Relaxed structures from a DFT study of Si on Ga's site at the Ga core of the 30° Shockley partial in GaAs (F-43m)

They can include metastable forms and reference structures, such as a clean host or a free molecule. Learned potentials proposed many of the starting structures, and made any amorphous part.

The defect in the dipole's cell (As288Ga287Si, charge +1), relaxed in r2SCAN:
576
Lattice="21.4436 -19.6645 0.9696 20.3312 19.6645 -0.8532 0 0 16.0337" pbc="T T T"
As 12.494 9.402 -0.357
Ga 28.723 10.222 -0.288
As 17.194 6.134 -0.183
As 24.149 6.123 -0.153
Ga 19.516 6.94 -0.151
Ga 26.455 6.937 -0.206
As 19.489 9.394 -0.164
As 26.426 9.387 -0.21
Ga 14.83 10.202 -0.233
Ga 21.806 10.206 -0.158
As 14.863 12.668 -0.206
Ga 24.117 13.477 -0.151
As 21.911 2.852 -0.072
Ga 17.26 3.682 -0.118
Ga 24.214 3.671 -0.098
As 21.806 12.661 -0.123
Ga 17.197 13.479 -0.132
As 24.137 15.931 -0.076
Ga 22.023 0.4 0.046
As 17.266 15.936 -0.046
Ga 19.599 16.782 -0.019
As 12.97 -0.458 0.142
Ga 15.214 0.412 0.053
Ga 26.863 -2.853 0.243
Ga 12.988 -2.92 0.288
As 29.308 -6.92 0.408
As 31.714 -3.567 0.426
Ga 10.731 -6.308 0.469
Ga 31.651 -6.086 0.514
As 10.758 -3.899 0.476
As 8.392 -7.01 0.595
Ga 6.101 -2.902 0.719
Si 34.014 -2.814 0.865
As 6.141 -0.427 0.859
Ga 3.905 0.444 0.966
As 41.231 -0.42 1.097
As 34.148 -0.425 1.239
Ga 38.949 0.426 1.156
As 4.221 2.886 1.204
Ga 6.583 3.686 1.268
As 6.636 6.144 1.371
Ga 34.488 3.745 1.5
As 34.527 6.184 1.531
Ga 8.981 6.925 1.559
Ga 11.326 10.233 1.624
As 11.427 2.807 1.684
As 32.198 2.965 1.662
As 13.689 6.129 1.723
Ga 29.907 6.993 1.669
As 29.892 9.432 1.693
As 9.583 -0.624 1.764
Ga 13.743 3.672 1.799
Ga 27.674 3.681 1.85
As 27.62 6.135 1.789
Ga 16.016 6.943 1.807
As 16.001 9.402 1.786
As 22.961 9.389 1.842
Ga 18.328 10.21 1.838
Ga 25.271 10.201 1.803
As 25.263 12.652 1.835
As 18.431 2.858 1.911
As 25.379 2.857 1.91
Ga 20.743 3.671 1.92
As 20.678 6.124 1.862
Ga 22.991 6.936 1.853
As 18.342 12.667 1.876
Ga 20.664 13.486 1.893
As 23.217 -0.42 2.049
As 30.022 -0.411 1.954
Ga 25.514 0.406 2.01
As 20.712 15.942 1.978
Ga 23.03 16.776 1.959
As 16.277 -0.416 2.114
Ga 11.766 0.393 2.076
Ga 18.574 0.408 2.07
As 18.736 -16.782 2.205
Ga 21.05 -15.952 2.173
As 21.109 -13.499 2.25
As 21.045 -3.686 2.191
Ga 16.409 -2.869 2.217
Ga 23.357 -2.87 2.194
Ga 16.499 -12.672 2.309
Ga 23.43 -12.682 2.261
As 16.503 -10.223 2.333
As 23.452 -10.226 2.29
Ga 18.811 -9.407 2.29
Ga 25.777 -9.413 2.335
As 18.79 -6.954 2.274
As 25.771 -6.956 2.308
Ga 21.102 -6.138 2.258
As 14.117 -3.706 2.307
As 28.073 -3.68 2.281
Ga 14.157 -6.16 2.352
Ga 28.095 -6.136 2.385
Ga 9.557 -3.013 2.408
Ga 30.389 -2.807 2.352
Ga 32.143 0.633 2.401
As 30.447 -10.262 2.488
Ga 11.877 -9.444 2.465
As 11.863 -7.002 2.495
As 32.788 -6.952 2.554
Ga 7.235 -6.203 2.614
Ga 35.121 -6.17 2.738
As 7.251 -3.758 2.669
Ga 7.496 0.413 2.746
As 35.16 -3.68 2.801
Ga 37.564 -2.869 2.914
As 2.835 -0.424 2.975
Ga 0.554 0.425 3.035
As 37.795 -0.427 3.137
Ga 35.509 0.35 3.248
As 7.797 2.827 3.26
As 35.613 2.841 3.448
Ga 10.171 3.584 3.61
As 10.163 6.071 3.596
Ga 33.379 6.984 3.557
Ga 31.085 3.833 3.678
As 31.052 6.249 3.671
Ga 12.493 6.925 3.703
As 12.494 9.402 3.655
Ga 28.737 10.221 3.717
As 14.926 2.853 3.846
As 28.839 2.86 3.839
As 17.188 6.127 3.827
Ga 26.462 6.948 3.799
As 19.489 9.394 3.845
As 26.431 9.399 3.797
Ga 14.821 10.227 3.771
As 14.839 12.7 3.799
As 21.915 2.854 3.934
Ga 17.252 3.672 3.895
Ga 24.216 3.672 3.909
As 24.157 6.125 3.854
Ga 19.511 6.938 3.859
Ga 21.807 10.209 3.851
As 21.816 12.667 3.885
Ga 17.178 13.489 3.877
Ga 24.131 13.486 3.857
As 24.181 15.945 3.931
Ga 22.058 0.404 4.043
Ga 28.901 0.384 3.986
As 17.216 15.946 3.965
Ga 19.555 16.779 3.988
As 19.765 -0.417 4.065
As 26.622 -0.423 4.058
Ga 15.057 0.408 4.088
As 22.186 -16.78 4.172
Ga 17.578 -15.968 4.226
Ga 24.516 -15.951 4.184
As 17.579 -3.691 4.218
As 24.539 -3.692 4.219
Ga 19.879 -2.869 4.186
As 12.733 -0.438 4.198
As 17.638 -13.509 4.296
As 24.585 -13.497 4.269
Ga 19.95 -12.685 4.263
Ga 26.917 -12.686 4.334
As 19.965 -10.228 4.291
Ga 15.35 -9.415 4.349
Ga 22.282 -9.411 4.29
As 15.329 -6.966 4.34
As 22.267 -6.956 4.271
Ga 17.632 -6.143 4.279
Ga 24.587 -6.145 4.297
Ga 12.941 -2.887 4.3
Ga 26.857 -2.865 4.252
As 13.05 -10.246 4.435
As 26.95 -10.224 4.354
As 29.295 -6.937 4.415
As 31.649 -3.591 4.42
Ga 29.283 -9.412 4.465
Ga 10.672 -6.145 4.487
Ga 31.621 -6.078 4.516
As 10.637 -3.665 4.5
As 8.384 -6.995 4.603
Ga 6.17 -2.903 4.722
As 6.417 -0.439 4.817
Ga 34.006 -2.831 4.859
Ga 4.093 0.417 4.937
Ga 32.251 0.645 4.882
As 41.152 -0.423 5.124
Ga 38.869 0.421 5.205
As 4.25 2.873 5.202
As 34.378 -0.431 5.276
Ga 6.598 3.676 5.261
As 6.647 6.137 5.367
Ga 34.51 3.746 5.479
As 34.537 6.186 5.539
As 32.226 2.972 5.634
Ga 8.986 6.926 5.561
Ga 11.324 10.25 5.63
As 11.385 2.785 5.715
As 13.676 6.113 5.737
Ga 29.904 6.998 5.703
As 29.891 9.436 5.71
Ga 13.723 3.648 5.817
Ga 27.667 3.685 5.827
As 27.616 6.138 5.796
Ga 16.006 6.941 5.812
As 15.993 9.404 5.787
Ga 18.322 10.21 5.844
Ga 25.268 10.197 5.813
As 25.256 12.646 5.85
As 18.437 2.859 5.917
As 25.373 2.855 5.918
Ga 20.747 3.672 5.927
As 20.68 6.124 5.869
Ga 22.992 6.935 5.858
As 22.959 9.387 5.851
As 18.338 12.668 5.877
Ga 20.66 13.488 5.895
Ga 23.029 16.782 5.949
As 30.236 -0.353 5.951
Ga 18.593 0.409 6.042
Ga 25.477 0.403 6.049
As 20.708 15.944 5.97
As 16.302 -0.422 6.061
As 23.19 -0.423 6.076
As 18.716 -16.784 6.218
Ga 21.034 -15.953 6.186
As 21.043 -3.687 6.205
Ga 16.412 -2.874 6.211
Ga 23.354 -2.873 6.203
As 21.102 -13.499 6.26
Ga 16.505 -12.667 6.316
Ga 23.422 -12.676 6.271
As 16.505 -10.219 6.346
As 23.45 -10.221 6.298
Ga 18.813 -9.405 6.301
Ga 25.776 -9.408 6.346
As 18.789 -6.953 6.288
As 25.774 -6.949 6.317
Ga 14.162 -6.164 6.345
Ga 21.1 -6.14 6.27
As 14.12 -3.711 6.285
As 28.072 -3.662 6.295
Ga 30.389 -2.782 6.337
Ga 11.626 0.382 6.272
Ga 11.877 -9.447 6.439
As 11.866 -7.006 6.435
Ga 28.1 -6.124 6.391
As 30.449 -10.262 6.494
As 32.787 -6.937 6.555
Ga 7.228 -6.215 6.633
Ga 9.523 -3.011 6.625
As 7.224 -3.775 6.716
Ga 35.123 -6.147 6.778
As 35.171 -3.688 6.867
As 2.871 -0.416 6.912
Ga 7.352 0.433 6.947
Ga 37.523 -2.873 6.957
Ga 0.583 0.423 6.989
As 37.709 -0.417 7.2
As 9.517 -0.617 7.255
Ga 35.421 0.451 7.337
As 7.759 2.853 7.289
As 35.602 2.904 7.477
Ga 10.149 3.602 7.633
As 10.154 6.082 7.607
Ga 33.373 6.992 7.563
Ga 31.081 3.73 7.672
As 31.071 6.18 7.673
Ga 12.487 6.932 7.71
As 12.493 9.407 7.66
Ga 28.724 10.22 7.727
As 28.81 2.888 7.838
As 17.192 6.14 7.834
Ga 26.456 6.936 7.81
As 26.426 9.387 7.806
Ga 14.826 10.218 7.785
As 14.852 12.681 7.812
Ga 28.991 0.446 7.914
As 14.948 2.852 7.853
As 21.912 2.851 7.945
Ga 17.259 3.686 7.899
Ga 24.216 3.671 7.918
As 24.15 6.122 7.864
Ga 19.514 6.944 7.866
As 19.485 9.398 7.853
Ga 21.803 10.209 7.859
As 21.801 12.664 7.894
Ga 17.185 13.489 7.885
Ga 24.113 13.478 7.866
As 24.13 15.932 7.941
As 26.696 -0.409 8.034
As 17.246 15.945 7.97
Ga 19.58 16.78 7.996
As 19.723 -0.416 8.083
Ga 15.215 0.413 8.07
Ga 22.024 0.399 8.063
As 22.193 -16.782 8.17
Ga 17.581 -15.954 8.245
Ga 24.523 -15.954 8.181
As 17.564 -3.686 8.229
As 24.539 -3.685 8.228
Ga 19.869 -2.867 8.196
As 12.97 -0.458 8.159
As 17.64 -13.499 8.308
As 24.588 -13.5 8.268
Ga 19.951 -12.68 8.274
Ga 26.922 -12.696 8.335
As 19.97 -10.225 8.301
Ga 22.285 -9.408 8.3
As 22.272 -6.954 8.28
Ga 17.621 -6.14 8.29
Ga 24.591 -6.139 8.305
Ga 12.989 -2.92 8.305
Ga 26.854 -2.856 8.257
As 13.03 -10.224 8.443
As 26.95 -10.232 8.359
Ga 15.339 -9.412 8.359
As 15.314 -6.96 8.351
As 29.292 -6.939 8.423
As 31.642 -3.587 8.418
Ga 29.281 -9.414 8.47
Ga 10.731 -6.309 8.486
Ga 31.616 -6.07 8.518
As 10.758 -3.899 8.493
As 8.393 -7.01 8.611
Ga 6.097 -2.902 8.736
Ga 33.994 -2.803 8.879
As 6.14 -0.428 8.876
Ga 3.903 0.443 8.982
As 41.227 -0.422 9.113
Ga 38.942 0.417 9.173
As 4.22 2.885 9.22
As 34.16 -0.362 9.287
Ga 6.582 3.686 9.285
As 6.636 6.144 9.387
Ga 34.488 3.753 9.518
As 34.528 6.191 9.549
Ga 8.981 6.927 9.576
Ga 11.325 10.251 9.637
As 11.427 2.808 9.701
As 32.19 2.999 9.686
As 13.688 6.131 9.74
Ga 29.908 6.997 9.685
As 29.892 9.434 9.708
As 9.583 -0.624 9.781
Ga 13.743 3.674 9.816
As 27.621 6.136 9.805
Ga 16.015 6.951 9.825
As 15.996 9.412 9.806
Ga 25.27 10.201 9.819
As 18.431 2.858 9.926
As 25.38 2.857 9.927
Ga 20.744 3.672 9.936
Ga 27.675 3.682 9.865
As 20.678 6.125 9.877
Ga 22.991 6.937 9.868
As 22.96 9.39 9.858
Ga 18.324 10.215 9.856
As 18.335 12.673 9.893
As 25.262 12.652 9.85
Ga 20.657 13.489 9.911
As 30.041 -0.403 9.97
Ga 25.516 0.405 10.026
As 20.7 15.945 9.996
Ga 23.021 16.775 9.976
As 16.277 -0.416 10.131
As 23.218 -0.419 10.066
Ga 11.766 0.394 10.092
Ga 18.574 0.409 10.086
As 18.732 -16.786 10.222
Ga 21.045 -15.954 10.19
As 21.046 -3.685 10.21
Ga 16.411 -2.869 10.234
Ga 23.358 -2.869 10.213
As 21.108 -13.5 10.267
Ga 16.5 -12.666 10.326
Ga 23.428 -12.683 10.278
As 23.45 -10.227 10.307
Ga 18.813 -9.404 10.307
As 18.791 -6.952 10.291
As 25.767 -6.957 10.326
Ga 21.103 -6.137 10.276
As 14.118 -3.706 10.324
As 28.049 -3.679 10.304
Ga 30.362 -2.814 10.331
As 16.504 -10.218 10.351
Ga 25.774 -9.414 10.351
Ga 14.158 -6.16 10.368
Ga 28.09 -6.136 10.397
Ga 9.556 -3.013 10.424
Ga 32.168 0.661 10.383
As 30.448 -10.26 10.503
Ga 11.878 -9.444 10.482
As 11.864 -7.002 10.511
As 32.791 -6.935 10.556
Ga 7.234 -6.204 10.63
As 7.25 -3.759 10.684
Ga 35.129 -6.148 10.775
Ga 7.495 0.413 10.762
As 35.189 -3.69 10.873
Ga 37.544 -2.883 10.953
As 2.835 -0.424 10.991
Ga 0.554 0.423 11.049
As 37.793 -0.433 11.156
Ga 35.515 0.377 11.24
As 7.797 2.827 11.277
As 35.619 2.86 11.471
Ga 10.171 3.585 11.627
As 10.164 6.072 11.613
Ga 33.381 6.987 11.576
Ga 31.081 3.854 11.699
As 31.05 6.265 11.693
Ga 12.492 6.928 11.718
As 12.494 9.406 11.668
Ga 28.737 10.221 11.734
As 17.189 6.127 11.842
Ga 26.463 6.949 11.815
As 26.432 9.399 11.813
Ga 14.822 10.228 11.801
As 14.84 12.702 11.833
As 14.927 2.853 11.863
As 28.84 2.868 11.856
Ga 17.252 3.671 11.911
Ga 24.217 3.672 11.924
As 24.158 6.126 11.87
Ga 19.511 6.938 11.875
As 19.489 9.394 11.86
Ga 21.808 10.209 11.867
As 21.816 12.667 11.9
Ga 17.179 13.49 11.902
Ga 24.131 13.486 11.873
As 24.181 15.945 11.945
Ga 28.908 0.391 11.99
As 21.915 2.854 11.95
As 17.217 15.947 11.998
Ga 19.556 16.779 12.017
As 19.766 -0.417 12.081
As 26.628 -0.418 12.075
Ga 15.057 0.408 12.104
Ga 22.059 0.404 12.06
As 22.186 -16.781 12.188
Ga 17.581 -15.958 12.242
Ga 24.515 -15.951 12.201
As 17.579 -3.69 12.235
As 24.539 -3.69 12.243
Ga 19.88 -2.868 12.204
As 12.733 -0.438 12.215
As 17.642 -13.502 12.313
As 24.585 -13.496 12.286
Ga 19.952 -12.68 12.279
As 19.968 -10.225 12.309
Ga 22.284 -9.408 12.308
As 22.269 -6.954 12.29
Ga 17.633 -6.142 12.297
Ga 24.589 -6.143 12.316
Ga 12.941 -2.887 12.316
Ga 26.856 -2.86 12.275
Ga 26.917 -12.685 12.35
As 26.951 -10.223 12.37
Ga 15.351 -9.412 12.367
As 15.329 -6.964 12.357
As 29.296 -6.934 12.428
As 31.658 -3.586 12.412
As 13.052 -10.243 12.454
Ga 29.284 -9.41 12.479
Ga 10.672 -6.145 12.503
Ga 31.622 -6.071 12.517
As 10.637 -3.665 12.516
As 8.384 -6.996 12.619
Ga 6.17 -2.903 12.737
As 6.417 -0.439 12.833
Ga 34.015 -2.821 12.868
Ga 32.254 0.667 12.865
Ga 4.093 0.418 12.954
As 41.158 -0.422 13.143
Ga 38.878 0.424 13.203
As 4.251 2.874 13.218
As 34.378 -0.42 13.268
Ga 6.599 3.677 13.278
As 6.648 6.139 13.383
Ga 34.512 3.749 13.498
As 32.227 2.984 13.648
As 34.539 6.189 13.56
Ga 8.987 6.927 13.577
Ga 11.327 10.245 13.645
As 11.385 2.784 13.732
Ga 29.903 7.002 13.726
As 29.89 9.439 13.731
Ga 13.723 3.647 13.833
Ga 27.666 3.687 13.843
As 13.677 6.112 13.752
As 27.616 6.14 13.814
Ga 16.009 6.933 13.83
As 15.998 9.394 13.806
Ga 25.269 10.196 13.829
As 18.437 2.858 13.933
As 25.373 2.857 13.936
Ga 20.747 3.671 13.943
As 20.681 6.123 13.885
Ga 22.993 6.935 13.874
As 22.96 9.387 13.866
Ga 18.327 10.205 13.862
As 25.257 12.646 13.865
As 18.345 12.663 13.894
Ga 20.667 13.486 13.913
As 30.247 -0.327 13.964
As 20.719 15.942 13.989
Ga 23.036 16.782 13.966
As 16.302 -0.422 14.078
As 23.19 -0.422 14.093
Ga 18.593 0.408 14.058
Ga 25.477 0.406 14.063
As 18.718 -16.782 14.233
Ga 21.036 -15.951 14.202
As 21.042 -3.686 14.224
Ga 16.411 -2.874 14.227
Ga 23.353 -2.871 14.224
As 21.104 -13.497 14.277
Ga 16.506 -12.665 14.333
Ga 23.425 -12.673 14.288
As 23.454 -10.217 14.316
Ga 18.814 -9.404 14.319
As 18.789 -6.952 14.305
As 25.783 -6.943 14.336
Ga 21.101 -6.139 14.288
As 14.12 -3.711 14.302
As 28.094 -3.654 14.321
Ga 30.409 -2.748 14.309
Ga 11.626 0.382 14.289
As 16.506 -10.217 14.364
Ga 25.781 -9.403 14.362
Ga 14.162 -6.164 14.362
Ga 28.112 -6.117 14.406
As 30.45 -10.259 14.509
Ga 11.877 -9.446 14.457
As 11.866 -7.006 14.453
As 32.785 -6.936 14.565
Ga 7.229 -6.216 14.649
Ga 9.524 -3.011 14.641
As 7.225 -3.775 14.731
Ga 35.115 -6.162 14.816
As 35.157 -3.658 14.943
As 2.874 -0.416 14.93
Ga 37.548 -2.857 14.996
Ga 0.587 0.426 15.006
Ga 7.352 0.433 14.964
As 37.728 -0.409 15.212
As 9.517 -0.617 15.272
Ga 35.432 0.425 15.313
As 7.759 2.853 15.305
As 35.595 2.882 15.498
Ga 10.149 3.601 15.649
As 10.154 6.081 15.624
Ga 33.372 6.991 15.58
Ga 31.084 3.723 15.688
As 31.071 6.175 15.694
Ga 12.488 6.927 15.727
Ga 28.986 0.449 15.925
As 14.948 2.851 15.869
As 28.81 2.889 15.856
As 19.723 -0.416 16.099
As 26.694 -0.408 16.05
As 22.196 -16.779 16.186
Ga 24.527 -15.951 16.198
As 17.562 -3.686 16.246
As 24.546 -3.684 16.246
Ga 19.866 -2.867 16.213
Ga 17.578 -15.964 16.26
As 17.637 -13.506 16.324
As 24.592 -13.495 16.285
Ga 19.95 -12.683 16.29
As 19.97 -10.227 16.318
Ga 22.286 -9.408 16.317
As 22.274 -6.953 16.297
Ga 17.62 -6.14 16.307
Ga 24.594 -6.138 16.322
Ga 26.927 -12.691 16.352
As 26.958 -10.223 16.377
Ga 15.338 -9.413 16.376
As 15.313 -6.961 16.369
As 13.029 -10.224 16.462
Ga 29.293 -9.405 16.487
